Relaxed structures from a DFT study of interstitial H in amorphous In-Ga-Sn oxide (In:Ga:Sn = 4:1:1)

They can include metastable forms and reference structures, such as a clean host or a free molecule. Learned potentials proposed many of the starting structures, and made any amorphous part.

A periodic cell (Ga10HIn40O95Sn10, charge +1), relaxed in HSE06:
156
Lattice="12.4992 0 0 0 12.4992 0 0 0 12.4992" pbc="T T T"
O 7.394 4.829 0.024
In 5.989 10.055 0.005
Sn 3.923 0.306 0.247
O 12.115 7.398 0.328
O 7.758 10.906 0.538
In 3.872 6.709 0.707
In 10.112 7.814 0.771
O 2.88 11.092 0.902
O 10.28 11.35 1.017
In 7.346 1.376 1.093
O 4.774 4.859 1.151
O 2.273 8.318 1.318
In 12.128 10.668 1.288
O 5.54 0.174 1.435
O 1.515 3.357 1.358
H 2.238 11.515 1.502
O 11.216 2.139 1.587
Sn 0.654 1.469 1.724
O 6.953 6.977 1.665
In 3.883 3.098 1.782
In 10.537 4.216 1.757
O 9.557 6.065 1.809
O 2.8 1.131 1.935
O 8.697 3.112 1.909
In 7.12 4.579 2.046
O 5.381 9.762 2.095
In 0.653 7.255 2.216
O 9.006 8.792 2.235
Sn 8.768 10.864 2.28
O 5.97 2.859 2.53
O 11.876 9.021 2.495
O 0.488 12.047 2.525
O 8.354 0.364 2.577
O 12.238 5.146 2.624
O 2.152 5.785 2.67
Ga 6.037 8.16 2.75
In 3.329 9.527 2.669
O 4.378 7.362 2.853
Ga 8.566 7.043 3.127
Ga 1.327 4.077 3.199
In 9.534 1.859 3.403
In 5.584 11.771 3.358
O 3.514 11.493 3.629
O 0.858 2.186 3.667
O 3.181 3.524 3.713
O 7.329 10.712 3.757
O 7.817 5.383 3.903
O 10.126 10.786 3.904
In 3.679 5.687 4.031
In 2.775 1.147 4.18
O 7.083 7.858 4.211
O 10.542 3.725 4.283
O 10.029 7.165 4.271
Sn 10.991 8.904 4.333
O 0.13 7.436 4.367
O 2.353 9.207 4.396
In 12.13 11.824 4.484
O 5.242 0.93 4.582
O 10.952 0.955 4.588
In 11.573 5.666 4.585
In 6.044 2.859 4.684
O 8.118 2.549 4.898
O 5.389 4.933 4.917
O 0.725 4.343 5.174
Ga 6.506 6.394 5.237
O 1.39 12.418 5.438
In 11.956 2.528 5.526
In 9.001 4.566 5.522
In 8.462 10.843 5.478
O 12.223 10.003 5.566
In 2.762 10.861 5.635
In 1.531 7.96 5.795
O 2.699 6.173 5.911
O 4.926 11.022 5.875
O 9.717 9.222 5.988
O 3.321 1.479 6.192
O 5.206 7.425 6.27
O 10.741 5.455 6.445
O 7.871 6.254 6.496
O 7.637 12.444 6.492
Sn 5.042 0.41 6.649
Ga 1.629 4.536 6.782
In 8.437 1.82 6.913
O 5.935 2.219 6.869
O 2.836 9.201 7.029
O 10.599 1.901 7.092
In 5.17 9.344 7.066
O 7.278 9.824 7.106
In 8.392 8.09 7.177
O 0.962 2.651 7.279
O 8.23 3.802 7.254
Ga 4.17 6.199 7.276
O 0.243 7.922 7.466
Ga 2.11 1.026 7.612
In 11.268 9.745 7.588
O 10.197 11.547 7.733
O 3.162 4.58 7.799
O 5.644 5.179 7.848
O 3.227 11.929 7.755
In 11.282 6.399 8.192
In 4.867 3.295 8.319
O 0.576 5.047 8.33
Sn 7.552 5.25 8.436
In 7.739 11.583 8.445
O 9.975 8.264 8.511
O 0.591 0.271 8.608
Sn 11.03 0.662 8.624
O 5.716 12.369 8.565
O 3.354 1.866 8.842
In 1.809 8.91 8.787
O 3.633 7.072 8.895
O 8.589 1.071 8.997
Ga 0.351 3.292 8.985
O 7.208 7.31 8.995
O 9.411 5.533 9.063
O 4.972 9.684 9.106
O 12.387 9.794 9.394
Sn 4.12 11.538 9.566
O 11.533 2.338 9.73
O 6.891 3.703 9.69
In 2.675 5.442 9.844
In 5.322 7.87 10.125
O 2.465 10.507 10.114
O 8.288 10.514 10.056
O 4.139 3.917 10.25
O 11.578 6.619 10.248
In 8.695 8.439 10.246
O 1.502 3.537 10.488
O 11.049 12.338 10.521
Sn 8.019 2.216 10.55
Ga 3.016 2.343 10.616
O 1.558 7.946 10.603
In 0.728 11.9 10.592
O 2.771 0.433 10.971
In 10.067 5.237 10.991
Sn 12.123 8.416 10.976
O 9.512 3.269 11.183
O 5.447 6.268 11.449
O 4.95 11.549 11.445
O 6.942 8.472 11.518
O 10.314 9.187 11.56
In 9.403 11.34 11.598
In 5.624 4.111 11.667
O 8.953 6.865 11.692
O 6.52 2.145 11.847
O 8.883 0.885 11.938
In 10.933 1.795 11.853
O 2.485 5.782 11.908
In 2.449 9.364 11.948
O 0.474 10.193 12.003
O 4.352 8.61 12.067
O 0.306 0.819 12.341
O 3.93 2.296 12.311
O 11.447 4.368 12.335
Ga 7.141 6.684 12.307
In 0.912 4.64 12.362

A periodic cell (Ga10HIn40O95Sn10, charge +1), relaxed in r2SCAN:
156
Lattice="12.4992 0 0 0 12.4992 0 0 0 12.4992" pbc="T T T"
O 0.22 0.577 0.012
O 7.476 4.887 0.039
In 5.977 10.045 0.047
Sn 3.78 0.205 0.273
In 0.743 5.072 0.277
O 12.258 7.203 0.37
O 7.798 10.797 0.578
In 3.949 6.721 0.736
In 10.25 7.838 0.847
O 2.778 11.033 0.76
In 7.248 1.379 1.125
O 4.874 4.822 1.141
O 10.323 11.356 1.05
In 12.3 10.935 1.192
O 2.4 8.312 1.308
O 5.489 0.094 1.415
O 1.504 3.387 1.371
O 11.184 2.113 1.643
In 3.821 3.118 1.707
O 7.054 7.173 1.677
Sn 0.655 1.485 1.796
In 10.47 4.196 1.771
O 9.6 6.104 1.846
O 8.637 3.098 1.901
O 2.78 1.163 1.954
In 7.035 4.554 2.03
O 5.295 9.795 2.161
In 0.793 7.444 2.3
Sn 8.806 10.887 2.31
O 9.241 8.822 2.448
O 11.944 9.143 2.384
O 5.932 2.789 2.521
O 12.252 5.112 2.546
In 3.156 9.911 2.496
O 8.278 0.356 2.606
O 2.133 5.795 2.706
O 0.471 12.118 2.711
O 4.492 7.157 2.833
Ga 5.978 8.206 2.819
Ga 8.53 7.043 3.13
Ga 1.324 4.076 3.233
In 9.524 1.839 3.379
In 5.636 11.785 3.371
O 0.863 2.203 3.747
O 3.211 3.523 3.712
O 3.495 11.661 3.687
O 7.347 10.668 3.781
O 7.734 5.381 3.873
O 10.126 10.897 3.952
In 3.681 5.673 4.075
In 2.846 1.244 4.157
O 10.51 3.763 4.202
Sn 10.896 8.919 4.189
O 9.973 7.111 4.345
O 0.078 7.473 4.312
O 7.07 7.883 4.257
O 2.387 9.205 4.257
In 11.557 5.679 4.527
O 5.297 0.943 4.608
In 12.052 11.843 4.569
O 10.897 1.004 4.672
In 6.043 2.889 4.684
O 8.121 2.565 4.888
O 5.364 4.902 5.048
O 0.719 4.385 5.166
Ga 6.484 6.39 5.238
In 8.983 4.585 5.492
O 12.237 9.945 5.508
In 8.498 10.904 5.509
In 11.88 2.621 5.564
In 2.773 10.84 5.551
O 1.327 12.381 5.617
In 1.494 8.027 5.723
O 2.646 6.211 5.922
O 9.73 9.23 5.934
O 4.899 11.033 5.888
O 3.299 1.453 6.191
O 5.161 7.401 6.245
O 10.787 5.338 6.432
O 7.877 6.26 6.481
O 7.54 12.473 6.492
Sn 5.093 0.425 6.652
Ga 1.648 4.562 6.769
In 8.384 1.844 6.915
O 5.941 2.253 6.903
O 2.839 9.243 6.969
In 5.198 9.32 7.01
O 10.537 1.956 7.138
In 8.433 8.103 7.133
O 7.294 9.832 7.091
Ga 1.786 0.809 7.24
O 0.931 2.596 7.24
O 8.176 3.833 7.232
Ga 4.125 6.199 7.293
O 0.277 7.869 7.442
In 11.307 9.726 7.535
O 10.12 11.515 7.648
O 3.2 4.551 7.757
O 3.241 12.113 7.892
O 5.651 5.319 7.982
In 11.304 6.349 8.177
O 0.587 5.01 8.315
In 4.97 3.398 8.379
Sn 7.594 5.292 8.445
O 0.466 0.125 8.459
O 10.029 8.241 8.48
In 7.752 11.548 8.451
Sn 10.935 0.64 8.624
H 3.499 1.03 8.64
O 5.742 12.344 8.586
In 1.873 8.761 8.757
O 3.499 1.968 8.916
O 3.554 7.078 8.901
O 8.619 1.038 8.996
Ga 0.386 3.241 8.989
O 7.278 7.343 8.987
O 9.457 5.511 9.078
O 5.029 9.629 9.061
O 12.431 9.751 9.356
Sn 4.179 11.429 9.593
O 6.914 3.696 9.686
O 11.6 2.247 9.761
In 2.575 5.441 9.951
O 2.498 10.408 10.036
In 5.374 7.839 10.114
O 8.356 10.498 10.063
O 4.129 3.974 10.299
O 11.617 6.579 10.258
In 8.765 8.426 10.251
O 1.522 3.527 10.436
In 0.731 11.78 10.463
O 11.058 12.274 10.505
Sn 8.024 2.169 10.571
O 1.597 7.843 10.619
Ga 2.985 2.375 10.696
O 2.663 0.416 10.907
In 10.084 5.211 11.029
Sn 12.172 8.379 10.965
O 9.535 3.228 11.141
O 4.974 11.557 11.44
O 5.514 6.282 11.477
O 6.996 8.493 11.502
In 5.689 4.155 11.638
O 10.386 9.154 11.615
In 9.432 11.314 11.641
O 9.043 6.889 11.735
In 10.97 1.784 11.883
O 6.51 2.175 11.854
In 2.503 9.359 11.925
O 0.477 10.103 11.945
O 8.87 0.854 11.967
O 2.518 5.716 12.049
O 4.418 8.597 12.018
O 3.923 2.196 12.305
Ga 7.223 6.749 12.343
O 11.438 4.275 12.353

A periodic cell (Ga10HIn40O95Sn10, charge +1), relaxed in HSE06:
156
Lattice="12.4992 0 0 0 12.4992 0 0 0 12.4992" pbc="T T T"
In 5.97 10.047 0.011
O 0.171 0.591 0.065
O 7.438 4.892 0.093
Sn 3.754 0.22 0.267
O 12.263 7.282 0.446
In 0.726 5.175 0.457
O 7.772 10.822 0.55
In 3.94 6.721 0.692
In 10.223 7.806 0.811
O 2.804 11.038 0.764
O 10.304 11.333 1.013
In 7.245 1.383 1.119
O 4.834 4.819 1.146
In 12.282 10.984 1.186
O 2.425 8.33 1.279
O 5.473 0.113 1.394
O 1.495 3.4 1.405
O 11.168 2.145 1.643
In 3.797 3.121 1.725
In 10.434 4.194 1.725
O 7.062 7.198 1.671
Sn 0.631 1.52 1.813
O 9.59 6.1 1.836
O 8.618 3.098 1.923
O 2.763 1.174 1.968
In 7.015 4.542 2.068
O 5.293 9.785 2.127
Sn 8.797 10.884 2.27
In 0.835 7.594 2.367
O 9.253 8.833 2.384
O 12.009 9.26 2.478
In 3.183 9.898 2.474
O 8.297 0.361 2.57
O 5.908 2.797 2.55
O 12.203 5.042 2.578
O 2.054 5.838 2.732
O 0.443 12.158 2.71
O 4.477 7.144 2.795
Ga 5.962 8.197 2.796
Ga 8.524 7.061 3.108
Ga 1.296 4.075 3.273
In 5.617 11.803 3.327
In 9.503 1.852 3.394
O 3.176 3.554 3.713
O 7.316 10.679 3.719
O 3.493 11.633 3.67
O 0.86 2.193 3.771
O 7.744 5.401 3.87
O 10.085 10.888 3.933
In 3.665 5.673 4.043
In 2.818 1.219 4.153
O 7.04 7.884 4.242
Sn 10.901 8.947 4.202
O 2.361 9.147 4.211
O 10.488 3.753 4.265
O 9.976 7.16 4.296
O 0.062 7.478 4.342
In 11.526 5.689 4.511
In 12.026 11.841 4.545
O 5.285 0.914 4.615
O 10.892 1.004 4.655
In 6.027 2.867 4.707
O 8.098 2.567 4.893
O 5.363 4.905 4.999
O 0.683 4.379 5.187
Ga 6.469 6.394 5.234
In 8.442 10.854 5.445
In 8.966 4.595 5.5
O 12.197 9.978 5.524
In 2.75 10.779 5.492
In 11.867 2.61 5.556
O 1.331 12.325 5.598
In 1.505 7.977 5.74
O 2.653 6.177 5.92
O 9.718 9.246 5.933
O 4.839 11.015 5.904
O 3.274 1.433 6.181
O 5.143 7.387 6.261
O 10.734 5.448 6.409
O 7.858 6.265 6.479
O 7.643 12.453 6.464
Sn 5.05 0.407 6.651
Ga 1.657 4.529 6.766
In 8.405 1.839 6.904
O 5.926 2.214 6.892
O 2.802 9.24 6.956
In 5.209 9.308 6.998
O 10.552 1.933 7.137
In 8.45 8.09 7.121
O 7.291 9.798 7.059
Ga 1.755 0.75 7.21
O 0.941 2.55 7.228
O 8.171 3.826 7.229
Ga 4.124 6.154 7.301
O 0.287 7.878 7.449
In 11.302 9.732 7.548
O 3.226 4.47 7.724
O 10.137 11.509 7.733
O 3.247 12.197 7.939
O 5.674 5.3 7.969
In 11.323 6.364 8.17
O 0.56 4.973 8.279
In 5.025 3.395 8.402
Sn 7.618 5.291 8.445
In 7.841 11.534 8.402
O 0.456 0.124 8.466
O 10.019 8.246 8.47
O 5.791 12.173 8.47
Sn 10.941 0.645 8.644
H 3.6 1.058 8.675
In 1.867 8.779 8.763
O 3.526 7.01 8.91
O 8.615 1.066 9
Ga 0.38 3.211 8.956
O 7.29 7.315 8.998
O 4.972 9.556 9.038
O 9.489 5.489 9.063
O 4.019 1.758 9.215
O 12.436 9.755 9.355
Sn 4.234 11.398 9.548
O 6.958 3.727 9.705
O 11.587 2.254 9.762
In 2.589 5.395 9.986
O 2.515 10.457 10.015
O 8.358 10.487 10.047
In 5.376 7.81 10.114
O 11.627 6.635 10.249
In 8.764 8.418 10.245
O 1.609 3.459 10.304
O 4.158 4.005 10.317
In 0.744 11.808 10.472
O 11.072 12.286 10.521
Sn 8.062 2.204 10.578
O 1.602 7.91 10.637
Ga 3.044 2.354 10.716
O 2.548 0.472 11.018
In 10.141 5.222 10.999
Sn 12.182 8.421 10.974
O 9.563 3.247 11.203
O 4.944 11.57 11.409
O 5.503 6.289 11.503
O 6.995 8.485 11.491
O 10.382 9.134 11.602
In 9.418 11.318 11.616
In 5.69 4.152 11.672
O 9.031 6.862 11.709
O 8.885 0.857 11.942
In 10.959 1.75 11.893
O 6.556 2.2 11.858
In 2.515 9.406 11.907
O 4.416 8.614 11.985
O 0.48 10.145 11.951
O 2.461 5.726 12.06
O 3.959 2.204 12.336
O 11.469 4.375 12.368
Ga 7.222 6.744 12.351

A periodic cell (Ga10HIn40O95Sn10, charge +1), relaxed in r2SCAN:
156
Lattice="12.4992 0 0 0 12.4992 0 0 0 12.4992" pbc="T T T"
In 5.939 10.093 0.059
Sn 3.775 0.197 0.262
O 12.228 7.134 0.319
O 7.763 10.863 0.586
In 3.905 6.709 0.826
In 10.238 7.848 0.849
O 2.79 11.015 0.772
O 10.314 11.324 1.05
O 4.891 4.818 1.073
In 7.231 1.367 1.161
O 1.453 3.377 1.303
In 12.268 10.856 1.264
O 5.475 0.07 1.423
O 2.358 8.315 1.371
O 11.194 2.102 1.641
In 3.832 3.109 1.66
O 6.976 7.081 1.652
Sn 0.653 1.451 1.768
In 10.51 4.217 1.828
O 9.566 6.091 1.819
O 2.757 1.161 1.925
O 8.672 3.115 1.897
In 7.083 4.586 1.971
In 0.74 7.3 2.236
O 5.274 9.785 2.19
O 11.873 9.033 2.348
Sn 8.799 10.877 2.325
O 9.135 8.812 2.375
O 5.956 2.815 2.47
O 8.326 0.364 2.602
O 12.255 5.163 2.587
In 3.107 9.95 2.555
O 2.185 5.75 2.653
O 0.468 12.093 2.724
Ga 5.963 8.181 2.805
O 4.473 7.143 2.889
Ga 8.532 7.051 3.12
Ga 1.312 4.074 3.159
In 9.551 1.847 3.39
In 5.627 11.73 3.394
O 0.833 2.224 3.698
O 3.203 3.485 3.661
O 3.491 11.722 3.739
O 7.388 10.686 3.82
O 7.747 5.375 3.865
O 10.172 10.863 3.948
In 3.661 5.628 4.092
In 2.767 1.241 4.167
O 10.546 3.758 4.231
O 7.074 7.872 4.231
Sn 10.949 8.916 4.219
O 10.012 7.128 4.288
O 0.133 7.475 4.309
O 2.407 9.327 4.351
O 5.501 0.917 4.586
In 6.07 2.901 4.63
In 11.586 5.69 4.575
In 12.115 11.871 4.642
O 10.903 0.996 4.705
O 8.145 2.582 4.893
O 5.365 4.885 5.027
O 0.733 4.377 5.157
Ga 6.482 6.381 5.212
In 8.991 4.587 5.494
O 12.28 9.955 5.522
In 8.555 10.904 5.55
In 11.933 2.582 5.591
O 1.373 0.055 5.659
In 1.522 8.063 5.727
In 2.789 10.938 5.692
O 4.979 11.016 5.842
O 2.655 6.215 5.926
O 9.755 9.194 5.951
O 3.492 1.528 6.13
O 5.187 7.394 6.254
O 10.744 5.413 6.441
O 7.851 6.242 6.476
O 7.545 12.453 6.548
Sn 5.227 0.42 6.574
Ga 1.618 4.626 6.767
In 8.34 1.863 6.921
O 6.02 2.275 6.895
O 2.874 9.191 6.997
In 5.179 9.32 7.026
In 8.417 8.082 7.141
O 7.301 9.828 7.098
O 10.524 1.967 7.18
O 0.975 2.646 7.26
O 8.289 3.844 7.283
Ga 4.151 6.208 7.298
Ga 2.165 1.038 7.42
O 0.269 7.898 7.449
In 11.329 9.689 7.545
O 10.24 11.513 7.537
O 3.182 11.917 7.708
O 3.131 4.616 7.824
O 5.608 5.199 7.935
In 11.24 6.371 8.206
In 4.818 3.278 8.303
O 0.501 5.066 8.26
Sn 7.531 5.263 8.443
O 10.018 8.249 8.494
In 7.559 11.5 8.503
O 0.609 0.238 8.613
Sn 10.761 0.623 8.645
O 5.665 12.461 8.586
O 3.278 1.87 8.811
In 1.878 8.773 8.771
O 3.624 7.12 8.907
O 8.602 0.965 9.006
Ga 0.379 3.368 8.982
O 7.223 7.367 8.953
H 0.464 1.063 9.141
O 9.358 5.605 9.129
O 5.052 9.76 9.068
O 12.429 9.758 9.397
Sn 4.047 11.58 9.546
O 11.816 2.116 9.748
O 6.901 3.645 9.676
In 2.727 5.483 9.968
O 8.387 10.506 10.034
In 5.376 7.936 10.115
O 2.486 10.391 10.073
In 8.746 8.422 10.243
O 4.138 3.891 10.259
O 11.584 6.518 10.282
O 1.494 3.645 10.487
O 11.023 12.243 10.479
Sn 8.01 2.154 10.572
Ga 2.95 2.34 10.602
O 1.596 7.818 10.611
In 0.68 11.668 10.585
O 2.628 0.372 10.889
O 9.642 3.154 10.859
Sn 12.162 8.319 10.982
In 9.959 5.193 11.071
O 5.555 6.269 11.358
O 4.939 11.579 11.4
O 6.981 8.544 11.51
In 5.708 4.15 11.581
O 10.385 9.149 11.598
O 9.009 6.925 11.746
In 9.404 11.308 11.658
In 10.956 1.785 11.903
O 6.518 2.167 11.881
O 8.895 0.879 11.978
O 2.549 5.734 12.045
In 2.511 9.321 11.96
O 0.469 10.028 12.018
O 4.42 8.555 12.078
O 3.873 2.176 12.253
Ga 7.183 6.754 12.302
O 11.358 4.228 12.351
O 0.188 0.533 12.489
In 0.753 4.915 12.48
O 7.528 4.871 12.453

A periodic cell (Ga10HIn40O95Sn10, charge +1), relaxed in HSE06:
156
Lattice="12.4992 0 0 0 12.4992 0 0 0 12.4992" pbc="T T T"
O 7.492 4.846 0
In 5.92 10.042 0.056
Sn 3.789 0.173 0.254
O 12.109 7.323 0.351
O 7.725 10.867 0.591
In 10.119 7.832 0.788
O 2.846 10.988 0.787
In 3.746 6.671 0.94
O 4.795 4.825 1.008
O 10.296 11.317 1.03
In 7.26 1.372 1.143
O 1.474 3.346 1.305
In 12.224 10.806 1.297
O 5.476 0.133 1.421
O 2.298 8.323 1.412
O 11.232 2.134 1.589
O 6.941 7.051 1.626
Sn 0.664 1.438 1.749
In 3.885 3.073 1.677
In 10.548 4.24 1.797
O 9.525 6.075 1.817
O 2.762 1.145 1.93
O 8.728 3.127 1.921
In 7.171 4.609 2
In 0.654 7.288 2.224
O 5.255 9.766 2.174
O 9.082 8.815 2.298
Sn 8.788 10.878 2.308
O 5.99 2.88 2.468
O 11.921 9.096 2.478
O 8.364 0.381 2.571
O 12.255 5.173 2.631
O 2.188 5.763 2.621
In 3.096 9.941 2.589
O 0.441 12.1 2.692
Ga 5.948 8.153 2.771
O 4.448 7.143 2.936
Ga 1.316 4.074 3.137
Ga 8.546 7.08 3.129
In 5.614 11.75 3.339
In 9.555 1.867 3.405
O 3.195 3.486 3.647
O 0.839 2.226 3.673
O 7.363 10.713 3.784
O 3.521 11.72 3.75
O 7.778 5.394 3.891
O 10.133 10.844 3.947
In 3.648 5.605 4.099
In 2.727 1.205 4.159
O 10.051 7.174 4.244
O 7.063 7.869 4.199
O 10.566 3.762 4.289
O 0.162 7.467 4.346
Sn 10.984 8.939 4.282
O 2.387 9.38 4.397
O 5.612 0.91 4.569
In 6.107 2.91 4.623
In 11.601 5.698 4.601
In 12.114 11.869 4.614
O 10.929 1.001 4.669
O 8.166 2.597 4.903
O 5.378 4.887 4.997
O 0.743 4.362 5.173
Ga 6.486 6.39 5.209
In 9.008 4.612 5.514
In 8.498 10.87 5.513
O 1.367 0.052 5.619
In 11.954 2.566 5.575
O 12.243 10 5.567
In 1.55 8.063 5.748
In 2.796 10.959 5.743
O 2.671 6.204 5.929
O 4.957 11.02 5.896
O 9.734 9.213 5.965
O 3.534 1.403 6.102
O 5.196 7.4 6.266
O 10.717 5.518 6.437
Sn 5.322 0.416 6.527
O 7.846 6.261 6.477
O 7.582 12.465 6.543
Ga 1.628 4.633 6.772
In 8.38 1.883 6.921
O 6.036 2.278 6.881
O 2.872 9.173 7.027
In 5.174 9.318 7.046
In 8.413 8.09 7.148
O 7.291 9.836 7.091
O 10.548 1.939 7.163
O 1.008 2.607 7.257
O 8.286 3.86 7.277
Ga 4.167 6.209 7.301
Ga 2.207 1.028 7.43
O 0.275 7.932 7.46
In 11.305 9.717 7.581
O 10.207 11.517 7.632
O 3.142 4.609 7.831
O 3.042 11.856 7.783
O 5.623 5.188 7.923
O 0.472 5.035 8.23
In 11.255 6.411 8.207
In 4.862 3.273 8.297
Sn 7.539 5.277 8.451
O 10.004 8.265 8.493
In 7.599 11.525 8.484
O 5.647 12.395 8.531
O 0.553 0.251 8.672
Sn 10.77 0.636 8.668
O 3.332 1.863 8.782
In 1.851 8.805 8.796
Ga 0.383 3.346 8.948
O 3.625 7.098 8.912
O 7.243 7.379 8.928
O 8.608 1.013 9.012
O 9.38 5.574 9.11
O 5.012 9.721 9.078
H 0.435 1.079 9.186
O 12.41 9.793 9.416
Sn 4.039 11.545 9.542
O 11.77 2.165 9.737
O 6.937 3.649 9.672
In 2.834 5.445 9.952
O 8.331 10.513 10.037
In 5.36 7.924 10.119
O 2.484 10.386 10.12
In 8.713 8.431 10.228
O 4.175 3.837 10.258
O 11.578 6.581 10.265
O 1.534 3.594 10.453
O 10.994 12.287 10.521
Sn 8.038 2.191 10.585
Ga 3.004 2.286 10.58
O 1.559 7.882 10.635
In 0.677 11.669 10.603
O 2.675 0.358 10.869
O 9.65 3.171 11.005
In 10.021 5.219 11.032
Sn 12.136 8.367 11.012
O 5.683 6.196 11.165
O 4.934 11.533 11.403
O 6.953 8.531 11.507
In 5.712 4.137 11.606
O 10.321 9.168 11.556
O 8.967 6.895 11.699
In 9.361 11.293 11.651
In 10.93 1.696 11.916
O 6.539 2.172 11.875
O 8.866 0.863 11.97
O 2.507 5.765 11.98
In 2.508 9.302 11.985
O 0.459 10.074 12.041
O 4.388 8.442 12.112
O 3.87 2.146 12.266
In 0.863 4.684 12.333
Ga 7.147 6.715 12.271
O 11.405 4.369 12.361
O 0.228 0.579 12.453

A periodic cell (Ga10HIn40O95Sn10, charge -1), relaxed in r2SCAN:
156
Lattice="12.4992 0 0 0 12.4992 0 0 0 12.4992" pbc="T T T"
O 0.067 0.626 0.13
O 7.328 4.841 0.189
Sn 3.723 0.234 0.387
In 0.708 5.182 0.426
O 12.258 7.267 0.396
O 7.756 10.962 0.479
In 3.85 6.783 0.609
In 10.225 7.89 0.759
O 2.775 11.038 0.899
O 10.319 11.286 0.999
In 7.143 1.485 1.233
O 4.696 4.916 1.19
O 2.323 8.354 1.18
In 12.314 11.009 1.213
O 1.426 3.413 1.42
O 5.439 0.132 1.484
O 11.093 2.197 1.731
In 3.709 3.171 1.75
In 10.335 4.237 1.711
O 9.617 6.172 1.745
O 6.94 7.049 1.697
Sn 0.564 1.551 1.868
O 8.515 3.173 2.002
O 2.712 1.212 2.051
O 5.368 9.855 2.068
In 6.842 4.697 2.233
O 9.015 8.851 2.152
Sn 8.774 10.907 2.227
In 0.783 7.601 2.334
O 11.939 9.228 2.435
O 5.821 2.813 2.529
In 3.251 9.731 2.519
O 8.308 0.389 2.56
O 12.137 5.064 2.593
O 2.003 5.875 2.606
Ga 5.975 8.241 2.748
O 4.295 7.499 2.755
O 0.407 12.187 2.757
Ga 8.562 7.131 3.037
Ga 1.23 4.116 3.298
In 9.451 1.902 3.427
In 5.575 11.727 3.402
O 3.077 3.658 3.725
O 7.345 10.68 3.695
O 3.44 11.581 3.693
O 0.805 2.228 3.826
O 8.032 5.48 3.866
In 3.635 5.797 3.903
O 10.111 10.82 3.918
In 2.793 1.194 4.228
O 5.582 5.287 4.151
O 10.039 7.301 4.159
O 7.091 7.994 4.191
O 2.285 9.141 4.242
Sn 11.052 8.988 4.293
O 10.486 3.741 4.363
O 0.106 7.474 4.377
In 11.448 5.724 4.51
O 5.271 0.875 4.644
In 12.027 11.896 4.611
O 10.808 0.987 4.69
In 5.899 2.897 4.711
O 7.994 2.592 4.915
O 0.627 4.453 5.202
Ga 6.501 6.519 5.155
In 8.459 10.727 5.421
In 11.868 2.579 5.566
In 8.927 4.57 5.553
O 12.299 10.047 5.584
In 2.77 10.764 5.562
O 1.367 12.434 5.577
H 4.807 3.63 5.824
In 1.577 7.886 5.78
O 4.989 10.894 5.755
O 2.738 6.082 5.894
O 9.833 9.201 6.004
O 3.346 1.522 6.27
O 5.172 7.346 6.276
O 10.607 5.693 6.401
O 7.733 12.351 6.428
O 7.775 6.222 6.483
Sn 5.066 0.289 6.641
Ga 1.657 4.464 6.749
In 8.332 1.792 6.915
O 2.882 9.125 6.927
O 10.539 1.95 7.147
In 8.558 7.971 7.136
In 5.247 9.303 7.076
O 7.368 9.681 7.078
O 6.109 1.916 7.196
O 0.946 2.565 7.192
Ga 1.883 0.759 7.263
O 8.273 3.787 7.33
Ga 4.168 6.078 7.309
O 0.333 7.878 7.48
In 11.363 9.722 7.596
O 3.224 11.862 7.593
O 10.196 11.493 7.745
O 3.171 4.403 7.797
O 5.646 5.081 7.873
In 11.366 6.374 8.193
O 0.541 4.942 8.273
In 4.931 3.142 8.381
In 7.903 11.471 8.37
O 5.816 11.94 8.393
O 0.523 0.234 8.504
Sn 7.558 5.232 8.486
O 10.058 8.252 8.542
Sn 10.929 0.665 8.649
In 2.026 8.85 8.788
Ga 0.367 3.161 8.94
O 3.544 6.934 8.893
O 8.65 1.016 9.019
O 7.231 7.27 9.002
O 9.461 5.561 9.061
O 4.78 9.546 9.082
O 3.929 1.343 9.264
O 0.011 9.776 9.361
Sn 4.146 11.715 9.507
O 11.511 2.308 9.775
O 6.938 3.705 9.766
In 2.596 5.265 9.9
O 2.493 10.634 9.998
In 5.33 7.829 10.117
O 8.323 10.466 10.07
O 1.61 3.341 10.275
O 4.163 3.836 10.262
O 11.711 6.599 10.27
In 8.726 8.393 10.251
In 0.706 11.844 10.499
O 11.092 12.265 10.492
Sn 8.053 2.174 10.594
Ga 3.054 2.214 10.696
O 1.698 8.004 10.655
In 10.154 5.24 10.982
Sn 12.249 8.424 10.965
O 2.406 0.487 11.256
O 9.478 3.318 11.253
O 4.852 11.621 11.429
O 5.456 6.245 11.453
O 6.976 8.462 11.531
O 10.407 9.131 11.526
In 9.441 11.343 11.593
In 5.633 4.083 11.704
O 8.983 6.834 11.696
O 8.973 0.889 11.93
In 10.942 1.862 11.929
O 6.528 2.111 11.862
In 2.561 9.567 11.894
O 2.434 5.672 11.957
O 4.411 8.645 11.999
O 0.473 10.175 11.964
Ga 7.174 6.682 12.347
O 3.954 2.23 12.379
O 11.465 4.303 12.356
In 5.982 10.121 12.446
